Relaxed structures: In0.5625Ga0.4375As0.3125P0.6875/In0.5625Al0.4375As0.125P0.875 on InP(001)

Each layer is strained to the substrate's lattice, and an alloy is one quasirandom cell.

A superlattice of the two layers (Al9As12Ga11In28P36), relaxed in r2SCAN:
96
Lattice="8.3226 0 0 0 8.3226 0 0 0 33.4283" pbc="T T T"
Ga 4.133 0.032 0.593
In 0.031 0.049 0.698
Ga 4.193 4.145 0.65
Ga 8.291 4.122 0.689
P 6.228 4.147 1.936
As 6.106 0.011 2.03
As 2.097 4.08 2.001
As 2.223 0.098 2.123
Ga 2.176 2.137 3.493
In 6.16 2.155 3.505
In 2.119 6.205 3.522
In 6.192 6.165 3.502
As 0.116 2.084 4.833
P 0.002 6.241 4.911
P 4.048 2.204 4.954
P 4.147 6.13 5.035
In 4.107 0.026 6.34
Ga 4.106 4.147 6.347
In 0.06 4.184 6.387
In 0.064 8.302 6.387
P 6.117 4.145 7.611
P 6.231 0.013 7.722
P 2.215 4.163 7.812
P 2.105 0.003 7.93
In 6.198 2.115 9.121
Ga 2.176 6.203 9.126
In 6.149 6.207 9.097
Ga 2.133 2.126 9.152
P 0.095 2.202 10.408
As 0.1 6.119 10.433
P 4.071 2.079 10.558
P 4.055 6.238 10.578
Ga 4.097 0.004 11.834
In 0.053 0.053 11.778
Ga 0.012 4.098 11.826
Ga 4.148 4.149 11.826
P 6.24 4.159 13.037
As 2.086 4.071 13.215
As 6.16 8.298 13.158
As 2.152 0.083 13.326
In 6.2 2.149 14.593
Ga 2.131 2.114 14.694
In 6.253 6.145 14.653
In 2.069 6.201 14.736
P 4.089 2.101 16.02
As 0.072 2.182 16.066
P 4.178 6.22 16.127
P 8.307 6.125 16.197
In 4.174 0.029 17.508
In 4.131 4.128 17.54
Al 0.02 4.163 17.543
In 8.3 8.314 17.535
P 6.338 4.141 18.834
P 1.976 4.069 18.931
P 6.229 0.007 18.998
As 2.085 0.09 19.083
In 6.257 2.135 20.389
Al 2.06 2.181 20.385
In 2.076 6.147 20.418
In 6.244 6.178 20.365
P 4.046 2.209 21.728
P 0.112 2.196 21.754
P 4.172 6.13 21.86
P 8.308 6.133 21.851
In 0.036 0.026 23.121
In 4.118 0.045 23.15
Al 0.026 4.14 23.133
Al 4.131 4.129 23.145
P 6.25 4.048 24.335
P 6.262 0.1 24.535
P 2.07 4.167 24.45
P 2.053 8.316 24.655
Al 2.016 2.13 25.769
Al 6.31 2.134 25.751
Al 2.059 6.19 25.809
In 6.265 6.177 25.793
As 4.168 2.1 26.979
P 8.32 2.208 27.082
P 4.052 6.224 27.092
P 0.112 6.121 27.189
In 0.007 0.031 28.481
Al 0.03 4.134 28.531
In 4.151 8.319 28.524
In 4.128 4.164 28.554
P 6.343 4.18 29.829
P 1.979 4.046 29.947
P 6.254 8.306 29.937
As 2.064 0.109 30.09
In 6.245 2.118 31.317
Al 2.07 2.177 31.419
In 2.058 6.151 31.398
In 6.265 6.207 31.376
P 4.088 2.123 32.734
P 0.07 2.194 32.721
P 4.16 6.221 32.835
P 8.321 6.14 32.865
